Relaxed structures: P63/mmc Cd(0001) on Fd-3m ZrW2(111)

3 cells of Cd(0001) on 1 of ZrW2(111), with [01-10] along [10-1]; the film is strained by +4.2% and +4.2% in the plane and −8.9% along its normal. The learned potential PET-MAD placed the film on the substrate, for up to three pairs of terminations. DFT then relaxed up to 6 Å on each side of the interface, with the rest of the substrate held and the rest of the film rigid, and the same atoms of each slab alone.

The interface (15 Cd, 12 W and 6 Zr atoms), relaxed in r2SCAN+rVV10:
33
Lattice="5.3788 0 0 -2.6894 4.6582 0 0 0 38.4" pbc="T T F"
Zr 2.7 1.557 7.295
W 0.01 0.001 7.791
Zr 0.014 3.105 8.279
W 1.354 0.778 9.867
W 4.036 0.78 9.871
W 2.696 3.099 9.87
Zr 0.003 3.104 11.528
W 2.692 1.552 12.068
Zr 0 0 12.627
W 2.686 0.002 14.272
W 1.345 2.328 14.267
W 4.03 2.33 14.273
Zr 5.376 0 15.935
W -0.002 3.105 16.464
Zr 2.688 1.551 16.994
W 0.008 1.534 18.649
W 1.36 3.887 18.647
W -1.374 3.884 18.7
Cd 2.688 1.544 19.998
Cd 5.367 0.009 21.21
Cd 0.01 3.102 21.189
Cd 3.565 0.08 23.549
Cd 0.973 1.587 23.546
Cd 3.583 3.096 23.556
Cd 0.013 0.032 26.048
Cd 2.703 1.585 26.048
Cd 0.013 3.137 26.048
Cd 3.602 0.031 28.555
Cd 0.912 1.584 28.555
Cd -1.777 3.137 28.555
Cd 0.014 0.034 31.174
Cd 2.703 1.586 31.174
Cd 0.014 3.139 31.174

The slab of Fd-3m ZrW2(111) alone (12 W and 6 Zr atoms), relaxed in r2SCAN+rVV10:
18
Lattice="5.3788 0 0 -2.6894 4.6582 0 0 0 25.6" pbc="T T F"
Zr 2.7 1.557 7.159
W 0.01 0.001 7.656
Zr 0.014 3.105 8.144
W 1.354 0.778 9.731
W 4.036 0.78 9.735
W 2.696 3.099 9.734
Zr 0.003 3.104 11.393
W 2.692 1.552 11.932
Zr 0 0 12.491
W 2.689 0.004 14.144
W 1.35 2.327 14.144
W 4.031 2.328 14.143
Zr 5.374 0.004 15.794
W 0.009 3.102 16.331
Zr 2.688 1.554 16.965
W 0.004 1.518 18.447
W -1.387 3.887 18.415
W 1.367 3.919 18.45

The strained slab of P63/mmc Cd(0001) alone (15 Cd atoms), relaxed in r2SCAN+rVV10:
15
Lattice="5.3788 0 0 -2.6894 4.6582 0 0 0 24" pbc="T T F"
Cd -0.003 0.01 6.875
Cd 2.686 1.563 6.875
Cd -0.003 3.116 6.875
Cd 3.584 0.009 9.495
Cd 0.895 1.562 9.495
Cd -1.795 3.115 9.495
Cd -0.004 0.009 11.999
Cd 2.686 1.562 11.999
Cd -0.004 3.115 11.999
Cd 3.584 0.008 14.505
Cd 0.895 1.561 14.505
Cd -1.794 3.114 14.505
Cd -0.003 0.011 17.125
Cd 2.686 1.564 17.125
Cd -0.003 3.116 17.125

The interface (15 Cd, 12 W and 6 Zr atoms), relaxed in r2SCAN+rVV10:
33
Lattice="5.3788 0 0 -2.6894 4.6582 0 0 0 38.4" pbc="T T F"
W 1.327 0.755 7.567
W 4.061 0.757 7.569
W 2.691 3.127 7.569
Zr 0.003 3.102 9.035
W 2.693 1.551 9.671
Zr -2.688 4.655 10.195
W -1.342 2.329 11.851
W 1.347 2.329 11.852
W 0.002 4.655 11.85
Zr 0 0 13.507
W 0 3.106 14.056
Zr 2.688 1.554 14.604
W 0.001 1.555 16.248
W -1.342 3.882 16.25
W 1.344 3.881 16.247
Zr 2.695 1.552 17.846
W -2.687 4.658 18.407
Zr 0.004 3.104 18.878
Cd 1.375 0.752 20.77
Cd 4.045 0.806 20.778
Cd 2.66 3.092 20.771
Cd -0.001 3.107 22.547
Cd 2.685 1.548 23.391
Cd -2.68 4.645 23.415
Cd 4.468 1.524 25.75
Cd 1.779 3.076 25.75
Cd -0.911 4.629 25.75
Cd 2.678 1.523 28.256
Cd -0.011 3.075 28.256
Cd 2.678 4.628 28.256
Cd 4.469 1.525 30.876
Cd 1.78 3.078 30.876
Cd -0.91 4.631 30.876

The slab of Fd-3m ZrW2(111) alone (12 W and 6 Zr atoms), relaxed in r2SCAN+rVV10:
18
Lattice="5.3788 0 0 -2.6894 4.6582 0 0 0 25.6" pbc="T T F"
W 1.327 0.755 7.173
W 4.061 0.757 7.175
W 2.691 3.127 7.175
Zr 0.003 3.102 8.641
W 2.693 1.551 9.277
Zr -2.688 4.655 9.801
W -1.342 2.329 11.457
W 1.347 2.329 11.458
W 0.002 4.655 11.456
Zr 0 0 13.113
W 0 3.106 13.663
Zr 2.691 1.552 14.201
W 0.001 1.554 15.845
W -1.34 3.879 15.845
W 1.344 3.88 15.845
Zr 2.687 1.555 17.416
W 5.374 0.002 17.956
Zr -0.008 3.111 18.461

The interface (15 Cd, 12 W and 6 Zr atoms), relaxed in r2SCAN+rVV10:
33
Lattice="5.3788 0 0 -2.6894 4.6582 0 0 0 38.4" pbc="T T F"
W 0.005 0.005 7.069
Zr 0.01 3.108 7.55
W 1.359 0.78 9.042
W 4.031 0.781 9.046
W 2.696 3.092 9.045
Zr 0.002 3.103 10.699
W 2.693 1.552 11.257
Zr -2.688 4.655 11.79
W 2.689 0 13.451
W -1.345 2.329 13.451
W 1.345 2.329 13.451
Zr -2.685 4.656 15.096
W -0.001 3.105 15.634
Zr 2.688 1.554 16.205
W -0.003 1.534 17.818
W 1.361 3.897 17.841
W -1.368 3.9 17.852
Zr 2.685 1.559 19.396
Cd -0.007 3.155 20.331
Cd 2.681 4.61 20.364
Cd 1.383 1.584 22.44
Cd 4.029 1.572 22.432
Cd 0.022 3.839 23.782
Cd 2.719 3.974 23.773
Cd 1.465 0.104 26.296
Cd 4.155 1.657 26.296
Cd 1.465 3.21 26.296
Cd 5.054 0.103 28.803
Cd 2.364 1.656 28.803
Cd -0.325 3.209 28.803
Cd 1.466 0.106 31.422
Cd 4.156 1.659 31.422
Cd 1.466 3.211 31.422

The slab of Fd-3m ZrW2(111) alone (12 W and 6 Zr atoms), relaxed in r2SCAN+rVV10:
18
Lattice="5.3788 0 0 -2.6894 4.6582 0 0 0 25.6" pbc="T T F"
W 0.005 0.005 6.73
Zr 0.01 3.108 7.21
W 1.359 0.78 8.703
W 4.031 0.781 8.706
W 2.696 3.092 8.706
Zr 0.002 3.103 10.36
W 2.693 1.552 10.918
Zr -2.688 4.655 11.451
W 2.689 0 13.112
W -1.345 2.329 13.112
W 1.345 2.329 13.112
Zr -2.688 4.657 14.759
W 0.004 3.103 15.308
Zr 2.688 1.554 15.842
W -0.004 1.529 17.491
W -1.374 3.899 17.5
W 1.363 3.897 17.492
Zr 2.667 1.565 18.912
